Relaxed structures: Im-3m W(110) on Fm-3m ScS(100)

6 cells of W(110) on 3 of ScS(100), with [1-1-1] along [001]; the film is strained by +0.9% and −4.9% in the plane and +1.6% along its normal. The learned potential PET-MAD placed the film on the substrate, for up to three pairs of terminations. DFT then relaxed up to 6 Å on each side of the interface, with the rest of the substrate held and the rest of the film rigid, and the same atoms of each slab alone.

The interface (S15Sc15W36), relaxed in r2SCAN+rVV10:
66
Lattice="3.6805 3.6805 0 -7.3609 3.6805 0 0 0 38.4" pbc="T T F"
S -1.841 1.835 7.031
S -5.521 5.516 7.031
S -1.84 5.516 7.031
Sc -3.681 3.675 7.336
Sc 0 3.675 7.336
Sc -3.681 7.355 7.336
Sc -1.839 1.836 9.716
Sc -5.52 5.517 9.716
Sc -1.839 5.517 9.716
S -3.682 3.676 9.798
S -0.001 3.676 9.798
S -3.682 7.356 9.798
Sc 0 0 12.342
S -1.84 1.84 12.342
S 1.84 1.84 12.342
Sc -3.681 3.68 12.342
Sc 0 3.681 12.342
S -1.84 5.521 12.342
S 0.017 0.029 14.933
Sc -1.829 1.856 14.935
S -3.649 3.725 14.948
Sc -1.813 5.573 14.947
Sc 1.857 1.87 15.044
S 0.008 3.7 14.962
Sc 0.055 0.068 17.514
S -1.871 1.871 17.471
S -1.759 5.577 17.488
Sc -3.663 3.773 17.606
S 1.884 1.913 17.711
Sc 0.017 3.675 17.661
W -2.032 1.691 20.003
W -1.477 5.943 20.032
W 1.033 1.042 20.117
W 2.814 2.9 20.14
W -0.22 3.546 20.341
W -3.28 4.079 20.318
W -0.53 1.353 22.412
W -3.592 1.978 22.442
W 1.335 3.21 22.423
W -1.755 3.816 22.446
W -4.838 4.422 22.417
W -2.973 6.281 22.409
W 1.007 1.063 24.695
W -2.056 1.671 24.7
W 2.853 2.894 24.695
W -0.215 3.51 24.708
W -3.286 4.128 24.706
W -1.445 5.967 24.698
W -0.524 1.365 26.971
W -3.591 1.978 26.971
W 1.317 3.205 26.971
W -1.75 3.819 26.971
W -4.818 4.432 26.971
W -2.977 6.272 26.971
W 1.012 1.057 29.231
W -2.055 1.67 29.231
W 2.852 2.897 29.231
W -0.215 3.511 29.231
W -3.282 4.124 29.231
W -1.441 5.964 29.231
W -0.516 1.36 31.419
W -3.583 1.974 31.419
W 1.324 3.2 31.419
W -1.743 3.814 31.419
W -4.81 4.427 31.419
W -2.97 6.267 31.419

The strained slab of Im-3m W(110) alone (W36), relaxed in r2SCAN+rVV10:
36
Lattice="3.6805 3.6805 0 -7.3609 3.6805 0 0 0 25.6" pbc="T T F"
W 1.045 1.129 7.17
W -2.022 1.743 7.17
W 2.885 2.969 7.17
W -0.182 3.583 7.17
W -3.249 4.196 7.17
W -1.409 6.037 7.17
W -0.49 1.436 9.385
W -3.557 2.05 9.385
W 1.35 3.276 9.385
W -1.717 3.89 9.385
W -4.784 4.503 9.385
W -2.944 6.343 9.385
W 1.043 1.13 11.668
W -2.024 1.743 11.668
W 2.883 2.97 11.668
W -0.184 3.583 11.668
W -3.251 4.197 11.668
W -1.41 6.037 11.668
W -0.491 1.436 13.934
W -3.558 2.05 13.934
W 1.35 3.277 13.934
W -1.717 3.89 13.934
W -4.784 4.503 13.934
W -2.944 6.344 13.934
W 1.045 1.128 16.194
W -2.022 1.742 16.194
W 2.886 2.969 16.194
W -0.181 3.582 16.194
W -3.249 4.195 16.194
W -1.408 6.035 16.194
W -0.483 1.431 18.381
W -3.55 2.045 18.381
W 1.357 3.272 18.381
W -1.71 3.885 18.381
W -4.777 4.498 18.381
W -2.937 6.339 18.381
